Relaxed surfaces of WSb2O6 (P-1)

Miller indices refer to the conventional cell with roughly a = 7.4 Å, b = 7.5 Å, c = 10.3 Å, alpha = 70.1°, beta = 70.3°, gamma = 83.6°. A slab's termination, or an adsorbate's site, needn't be the most stable one. Unless it was free, the lattice is the bulk crystal's, which may come from another functional.

A (001) slab (48 O, 16 Sb and 8 W atoms), relaxed in r2SCAN:
72
Lattice="7.4709 0 0 0.8735 7.4499 0 0 0 32.0382" pbc="T T F"
O 3.699 4.502 7.331
O 5.384 6.833 7.319
O 6.99 0.834 7.381
O 1.124 3.229 7.377
Sb 3.783 6.218 8.249
Sb 7.005 2.56 8.288
Sb 2.836 3.042 8.294
Sb 7.066 6.754 8.297
O 5.496 0.585 9.716
O 0.749 1.805 9.726
O 2.272 4.38 9.704
O 4.988 5.463 9.695
O 7.255 4.696 10.847
O 1.734 6.733 10.826
O 3.075 0.964 10.853
O 5.018 3.009 10.855
W 1.337 0.949 11.301
W 5.115 1.307 11.403
W 1.499 4.688 11.4
W 5.274 5.05 11.503
O 1.597 2.987 11.948
O 3.534 5.042 11.948
O 6.825 1.305 11.959
O 5.756 6.714 11.976
O 1.603 0.549 13.114
O 4.356 1.595 13.112
O 5.82 4.212 13.105
O 1.127 5.378 13.104
Sb 3.779 3.06 14.442
Sb 7.179 3.437 14.477
Sb 7.909 6.789 14.461
Sb 3.833 7.211 14.47
O 2.973 1.504 15.424
O 5.505 2.827 15.405
O 7.146 5.19 15.415
O 2.164 6.624 15.433
O 6.082 0.06 16.614
O 0.294 2.389 16.605
O 2.782 3.823 16.623
O 4.424 6.186 16.634
Sb 6.096 1.802 17.568
Sb 2.019 2.225 17.577
Sb 2.749 5.576 17.561
Sb 6.149 5.953 17.596
O 7.452 1.014 18.924
O 1.33 3.635 18.934
O 4.108 4.801 18.933
O 5.572 7.419 18.927
O 2.23 0.259 20.079
O 4.172 2.299 20.062
O 6.394 3.971 20.09
O 0.86 6.026 20.091
W 4.654 3.963 20.535
W 3.94 0.256 20.636
W 0.958 4.325 20.638
W 0.247 0.615 20.737
O 5.98 0.599 21.185
O 0.724 2.28 21.213
O 2.674 4.317 21.191
O 4.91 6.004 21.184
O 3.559 0.978 22.323
O 4.941 3.55 22.343
O 7.657 4.633 22.335
O 1.708 7.208 22.312
Sb 2.862 2.259 23.741
Sb 7.092 5.971 23.744
Sb 6.146 2.795 23.789
Sb 2.924 6.453 23.75
O 2.065 0.729 24.657
O 4.545 2.18 24.72
O 6.229 4.511 24.708
O 1.334 5.784 24.661

A (1-10) slab (72 O, 24 Sb and 12 W atoms), relaxed in r2SCAN:
108
Lattice="10.252 0 0 -4.8769 10.0671 0 0 0 31.1883" pbc="T T F"
O 8.817 2.224 6.992
Sb 2.838 1.149 8.55
W -1.192 2.6 8.642
Sb 0.449 6.131 8.558
O 0.402 3.424 8.806
O 7.737 3.704 9.194
O 5.429 8.746 9.156
O 3.222 2.914 9.279
O 0.711 7.946 9.256
O 9.044 1.09 9.622
O 4.198 0.287 9.653
O 6.411 6.094 9.68
O 1.831 5.471 9.793
O -1.056 5.882 9.808
O 1.459 0.885 9.922
W 5.451 9.77 10.517
Sb 1.925 3.637 10.563
W 7.588 5.267 10.592
Sb -0.394 8.704 10.674
Sb 3.692 6.683 10.853
Sb 6.18 1.831 10.982
O 6.333 4.002 11.441
O 3.855 9.157 11.354
O 3.528 4.707 11.524
O -1.249 3.757 11.624
O 1.067 9.754 11.585
O -3.742 8.807 11.665
O -2.55 6.326 12.047
O -0.029 1.328 12.082
O 2.29 7.215 12.189
O 4.716 2.205 12.277
O 5.063 6.648 12.387
O 7.529 1.616 12.45
W -1.07 2.513 12.884
Sb 4.86 4.122 12.913
Sb 2.488 9.1 12.876
W 6.477 7.572 13.293
Sb 2.865 1.029 13.395
Sb 0.427 6.036 13.403
O -2.167 8.43 13.77
O 0.247 3.408 13.877
O 0.595 7.94 14.022
O 3.014 2.924 14.075
O 7.863 3.722 14.152
O 5.411 8.712 14.186
O 9.077 1.179 14.544
O 6.648 6.244 14.514
O 4.264 0.388 14.658
O 1.799 5.438 14.712
O 1.488 0.821 14.915
O -0.985 5.964 14.895
Sb -0.791 8.543 15.309
Sb 1.675 3.559 15.402
W 7.866 4.846 15.536
W 10.119 0.216 15.652
Sb 6.059 1.502 15.786
Sb 3.647 6.586 15.879
O 6.246 4.241 16.273
O 3.841 9.165 16.293
O 3.47 4.674 16.53
O 1.057 9.691 16.476
O -1.344 3.883 16.644
O -3.791 8.884 16.675
O -0.13 1.34 17.037
O -2.555 6.417 17.002
O 4.719 2.137 17.114
O 2.261 7.188 17.166
O 7.486 1.653 17.312
O 5.024 6.699 17.419
Sb 4.868 4.032 17.793
Sb 2.43 9.092 17.785
W -3.621 7.557 17.895
Sb 2.873 0.94 18.275
W 8.804 2.548 18.304
Sb 0.368 6.029 18.312
O 0.205 3.446 18.738
O -2.207 8.481 18.801
O 3.017 2.856 18.911
O 0.566 7.914 19
O 7.762 3.734 19.107
O 5.407 8.803 19.141
O 6.598 6.322 19.523
O 8.983 1.305 19.565
O 1.79 5.375 19.603
O 4.205 0.354 19.665
O 1.4 1.06 19.747
O -0.999 5.972 19.834
Sb 1.554 3.231 20.206
Sb -0.835 8.446 20.335
Sb 3.25 6.425 20.514
Sb 5.808 1.424 20.625
W -4.731 9.862 20.596
W -2.594 5.359 20.671
O 6.274 4.177 21.266
O 3.913 9.247 21.38
O 1.025 9.658 21.395
O 3.536 4.775 21.536
O -3.555 9.035 21.508
O -1.31 3.972 21.566
O 4.511 2.148 21.909
O 2.145 7.183 21.932
O -0.004 1.358 21.994
O -2.573 6.383 22.032
O 7.331 1.637 22.382
W 8.925 2.462 22.546
Sb 4.896 3.913 22.638
Sb 2.408 8.998 22.631
O -1.084 2.838 24.197

A (101) slab (48 O, 16 Sb and 8 W atoms), relaxed in r2SCAN:
72
Lattice="7.5009 0 0 2.4993 10.2577 0 0 0 30.8086" pbc="T T F"
Sb 7.363 4.528 7.908
O 7.414 2.666 8.412
O 5.493 7.582 8.954
O 5.921 4.889 9.149
O 1.289 4.984 9.242
O 3.616 5.826 10.086
O 6.901 0.433 10.173
W 5.611 6.462 10.243
O 2.087 8.01 10.194
Sb 7.287 2.317 10.359
Sb 3.501 9.569 10.378
O 1.686 1.694 10.456
W 1.906 6.255 10.487
O 7.386 6.59 10.685
Sb 3.415 2.594 10.774
O 4.925 7.539 11.612
O 4.109 1.084 11.772
O 5.511 4.821 11.827
O 2.012 5.922 12.233
O 2.677 3.355 12.438
O 3.351 9.587 12.377
O 7.742 4.148 13.386
Sb 4.21 8.13 13.463
O 5.503 2.731 13.62
W 5.694 4.624 13.567
Sb 4.105 1.179 13.737
O 5.941 9.084 13.727
W 1.961 4.449 13.824
Sb 7.61 7.961 13.779
O 5.744 0.048 13.888
Sb 7.462 1.018 14.042
O 6.305 6.359 13.953
O 3.994 4.979 14.073
O 1.599 5.947 14.868
O 3.302 9.743 15.033
O 2.179 3.277 15.135
O 6.3 4.267 15.673
O 7.676 8.059 15.776
O 6.88 1.597 15.941
O 4.485 2.565 16.736
Sb 8.517 6.526 16.767
O 2.174 1.186 16.856
O 2.735 7.496 16.92
W 6.517 3.095 16.985
Sb 3.368 9.841 17.03
Sb 4.373 6.365 17.072
O 5.037 8.718 17.081
W 2.785 2.921 17.241
O 2.976 4.813 17.188
Sb 6.768 9.672 17.345
O 8.238 3.396 17.423
O 5.801 4.189 18.37
O 7.627 8.215 18.432
O 6.466 1.623 18.576
O 2.968 2.723 18.982
O 4.37 6.46 19.036
O 3.554 0.005 19.197
Sb 5.064 4.95 20.035
O 1.093 0.954 20.124
W 6.572 1.289 20.322
Sb 8.692 5.227 20.45
O 6.792 5.85 20.353
Sb 7.477 8.233 20.43
W 2.867 1.082 20.565
O 9.078 7.111 20.636
O 8.891 9.792 20.614
O 4.862 1.719 20.723
O 7.19 2.561 21.567
O 2.558 2.655 21.659
O 5.485 10.22 21.854
O 8.565 4.878 22.396
Sb 1.116 3.017 22.9

A (010) slab (48 O, 16 Sb and 8 W atoms), relaxed in r2SCAN with the first 34 atoms held:
72
Lattice="7.4709 0 0 -3.3095 9.7031 0 0 0 29.9921" pbc="T T F"
Sb -2.082 9.305 11.938
O 4.188 4.205 12.14
O 5.573 1.724 12.323
Sb 1.308 9.173 12.347
O 2.892 0.346 12.8
O -0.509 3.893 13.11
W 3.935 5.819 13.074
O -1.791 6.232 13.182
O 1.961 5.097 13.254
O 0.609 7.447 13.279
W 0.242 5.614 13.391
O 0.628 1.335 13.595
Sb 6.377 2.187 14.107
O 2.065 9.585 14.165
O 3.406 7.093 14.362
Sb 2.304 2.031 14.454
O 4.24 4.599 14.817
O 0.105 5.58 15.175
Sb 2.042 8.149 15.538
O 0.94 3.086 15.63
O 2.281 0.594 15.827
Sb -2.031 7.992 15.885
O 3.718 8.845 16.397
W 4.104 4.565 16.601
O 3.737 2.733 16.713
O 2.385 5.082 16.738
O -1.334 3.947 16.81
W 0.411 4.36 16.918
O 4.855 6.286 16.882
O 4.763 0.13 17.192
Sb 3.037 1.007 17.645
O -1.227 8.455 17.67
O 0.158 5.975 17.852
Sb 6.428 0.875 18.054
O 3.146 6.637 7.847
Sb 1.832 4.683 7.918
O 0.232 5.814 8.352
Sb 0.451 1.059 8.834
O 1.19 3.088 9.051
O 6.167 1.501 9.398
O -2.143 6.32 9.63
W 3.283 7.043 9.57
O 4.027 8.661 9.597
O 2.755 4.972 9.666
O 1.54 7.441 9.848
W -0.401 6.662 9.907
O 3.788 2.354 10.15
O -0.719 8.328 10.621
O 1.231 1.092 10.666
Sb 5.582 2.941 10.708
Sb 2.272 3.289 10.891
O 0.044 5.629 11.249
O 3.482 6.781 11.592
O 0.864 3.398 18.4
O 4.302 4.55 18.743
Sb 2.074 6.89 19.101
Sb -1.236 7.239 19.284
O 3.115 9.087 19.326
O 5.065 1.852 19.371
O 0.558 7.826 19.842
O 2.806 2.738 20.144
W 4.747 3.517 20.085
O 1.591 5.207 20.326
O 0.319 1.518 20.395
W 1.063 3.136 20.422
O -0.982 3.859 20.362
O -1.821 8.678 20.594
O 3.156 7.091 20.941
Sb 3.895 9.12 21.158
O 4.114 4.365 21.64
O 1.2 3.542 22.145
Sb 2.514 5.496 22.074
